Relaxed structures from a DFT study of a stack of α-In2Se3 (fourfold side down), α-In2Se3 (fourfold side up) and α-In2Se3 (fourfold side down) (bottom to top) in AbBcA BcAaB AbBcA stacking; sites lettered from the bottom, anions in capitals

They can include metastable forms, forms that only their symmetry keeps from distorting, and reference structures, such as a clean host or a free molecule. Many lattices were held, and may come from another functional.

A free-standing sheet (6 In and 9 Se atoms), relaxed in r2SCAN+rVV10:
15
Lattice="3.4881 -2.0138 0 3.4881 2.0138 0 0 0 41" pbc="T T F"
Se 0 0 7.3
In 2.325 0 8.544
Se 2.325 0 11.054
In 4.651 0 12.74
Se 0 0 14.054
Se 2.325 0 17.074
In 4.651 0 18.388
Se 0 0 20.073
In 0 0 22.583
Se 2.325 0 23.825
Se 0 0 26.997
In 2.325 0 28.24
Se 2.325 0 30.749
In 4.651 0 32.435
Se 0 0 33.749

A free-standing sheet (6 In and 9 Se atoms), relaxed in rev-vdW-DF2:
15
Lattice="3.5131 -2.0283 0 3.5131 2.0283 0 0 0 41" pbc="T T F"
Se 0 0 7.328
In 2.342 0 8.595
Se 2.342 0 11.136
In 4.684 0 12.817
Se 0 0 14.159
Se 2.342 0 17.001
In 4.684 0 18.343
Se 0 0 20.023
In 0 0 22.565
Se 2.342 0 23.833
Se 0 0 26.926
In 2.342 0 28.193
Se 2.342 0 30.733
In 4.684 0 32.416
Se 0 0 33.753

A free-standing sheet (6 In and 9 Se atoms), relaxed in optB86b-vdW:
15
Lattice="3.505 -2.0236 0 3.505 2.0236 0 0 0 41" pbc="T T F"
Se 0 0 7.322
In 2.337 0 8.592
Se 2.337 0 11.13
In 4.673 0 12.811
Se 0 0 14.155
Se 2.337 0 17.005
In 4.673 0 18.349
Se 0 0 20.029
In 0 0 22.568
Se 2.337 0 23.839
Se 0 0 26.925
In 2.337 0 28.196
Se 2.337 0 30.733
In 4.673 0 32.416
Se 0 0 33.755

A free-standing sheet (6 In and 9 Se atoms), relaxed in LDA:
15
Lattice="3.4482 -1.9908 0 3.4482 1.9908 0 0 0 41" pbc="T T F"
Se 0 0 7.656
In 2.299 0 8.901
Se 2.299 0 11.402
In 4.598 0 13.045
Se 0 0 14.37
Se 2.299 0 17.047
In 4.598 0 18.372
Se 0 0 20.014
In 0 0 22.516
Se 2.299 0 23.765
Se 0 0 26.727
In 2.299 0 27.975
Se 2.299 0 30.475
In 4.598 0 32.12
Se 0 0 33.435
